Relaxed surfaces of BePd3Al2 (Cmmm)

Miller indices refer to the conventional cell with roughly a = 4.2 Å, b = 12.3 Å, c = 2.9 Å. A slab's termination, or an adsorbate's site, needn't be the most stable one. Unless it was free, the lattice is the bulk crystal's, which may come from another functional.

A (010) slab (4 Al, 2 Be and 6 Pd atoms), relaxed in RPBE:
12
Lattice="3.0015 0 0 0 4.3079 0 0 0 25.0564" pbc="T T F"
Al 0 0 7.145
Pd 1.501 2.154 7.357
Pd 1.501 0 9.339
Be 0 2.154 9.253
Pd 1.501 2.154 11.274
Al 0 0 11.506
Al 0 2.154 13.551
Pd 1.501 0 13.782
Pd 1.501 2.154 15.717
Be 0 0 15.804
Pd 1.501 0 17.7
Al 0 2.154 17.912

A (010) slab with C added as an adsorbate (8 Al, 4 Be, 1 C and 12 Pd atoms), relaxed in RPBE with the first 16 atoms held:
25
Lattice="3.0015 4.3079 0 -3.0015 4.3079 0 0 0 25.0564" pbc="T T F"
Al 0 0 5.895
Al 0 4.308 5.895
Pd -1.501 2.154 6.107
Pd 1.501 2.154 6.107
Be 0 2.154 8.003
Be 0 6.462 8.003
Pd -1.501 4.308 8.089
Pd 1.501 4.308 8.089
Pd -1.501 2.154 10.024
Pd 1.501 2.154 10.024
Al 0 0 10.256
Al 0 4.308 10.256
Al 0 2.154 12.301
Al 0 6.462 12.301
Pd -1.501 4.308 12.532
Pd 1.501 4.308 12.532
Be 0 0 14.543
Pd -1.501 2.154 14.481
Pd 1.501 2.154 14.476
Be 0 4.308 14.543
Pd -1.501 4.237 16.43
Pd 1.501 4.379 16.429
Al 0.238 2.154 16.696
Al -0.237 6.461 16.696
C -1.501 2.154 17.392

A (010) slab with CH3 added as an adsorbate (8 Al, 4 Be, 1 C, 3 H and 12 Pd atoms), relaxed in RPBE with the first 16 atoms held:
28
Lattice="3.0015 4.3079 0 -3.0015 4.3079 0 0 0 25.0564" pbc="T T F"
Al 0 0 5.895
Al 0 4.308 5.895
Pd -1.501 2.154 6.107
Pd 1.501 2.154 6.107
Be 0 2.154 8.003
Be 0 6.462 8.003
Pd -1.501 4.308 8.089
Pd 1.501 4.308 8.089
Pd -1.501 2.154 10.024
Pd 1.501 2.154 10.024
Al 0 0 10.256
Al 0 4.308 10.256
Al 0 2.154 12.301
Al 0 6.462 12.301
Pd -1.501 4.308 12.532
Pd 1.501 4.308 12.532
Be 0 0.017 14.524
Be 0 4.289 14.524
Pd -1.449 6.46 14.467
Pd 1.449 6.46 14.467
Pd -1.502 4.305 16.376
Pd 1.502 4.305 16.376
Al 0 2.15 16.53
Al 0 6.46 17.047
C 0 6.443 19.077
H 0 5.414 19.465
H -0.89 6.963 19.462
H 0.89 6.963 19.462

A (010) slab with CH3 added as an adsorbate (8 Al, 4 Be, 1 C, 3 H and 12 Pd atoms), relaxed in RPBE with the first 16 atoms held:
28
Lattice="3.0015 4.3079 0 -3.0015 4.3079 0 0 0 25.0564" pbc="T T F"
Al 0 0 5.895
Al 0 4.308 5.895
Pd -1.501 2.154 6.107
Pd 1.501 2.154 6.107
Be 0 2.154 8.003
Be 0 6.462 8.003
Pd -1.501 4.308 8.089
Pd 1.501 4.308 8.089
Pd -1.501 2.154 10.024
Pd 1.501 2.154 10.024
Al 0 0 10.256
Al 0 4.308 10.256
Al 0 2.154 12.301
Al 0 6.462 12.301
Pd -1.501 4.308 12.532
Pd 1.501 4.308 12.532
Pd 1.501 2.159 14.427
Be 0.012 4.312 14.513
Be 2.99 4.312 14.513
Pd 1.501 6.453 14.518
Pd 1.501 4.181 16.405
Pd -1.501 4.415 16.373
Al -0.12 2.141 16.759
Al 0.12 6.449 16.759
C 1.501 6.318 18.672
H -0.637 2.569 19.079
H 1.501 5.313 19.11
H 0.637 6.877 19.079

A (010) slab (8 Al, 4 Be and 12 Pd atoms), relaxed in RPBE with the first 16 atoms held:
24
Lattice="3.0015 4.3079 0 -3.0015 4.3079 0 0 0 25.0564" pbc="T T F"
Al 0 0 5.895
Al 0 4.308 5.895
Pd -1.501 2.154 6.107
Pd 1.501 2.154 6.107
Be 0 2.154 8.003
Be 0 6.462 8.003
Pd -1.501 4.308 8.089
Pd 1.501 4.308 8.089
Pd -1.501 2.154 10.024
Pd 1.501 2.154 10.024
Al 0 0 10.256
Al 0 4.308 10.256
Al 0 2.154 12.301
Al 0 6.462 12.301
Pd -1.501 4.308 12.532
Pd 1.501 4.308 12.532
Pd -1.501 2.154 14.469
Pd 1.501 2.154 14.469
Be 0 0.002 14.562
Be 0 4.305 14.562
Pd -1.501 4.308 16.457
Pd 1.501 4.308 16.457
Al 0 2.154 16.679
Al 0 6.462 16.68
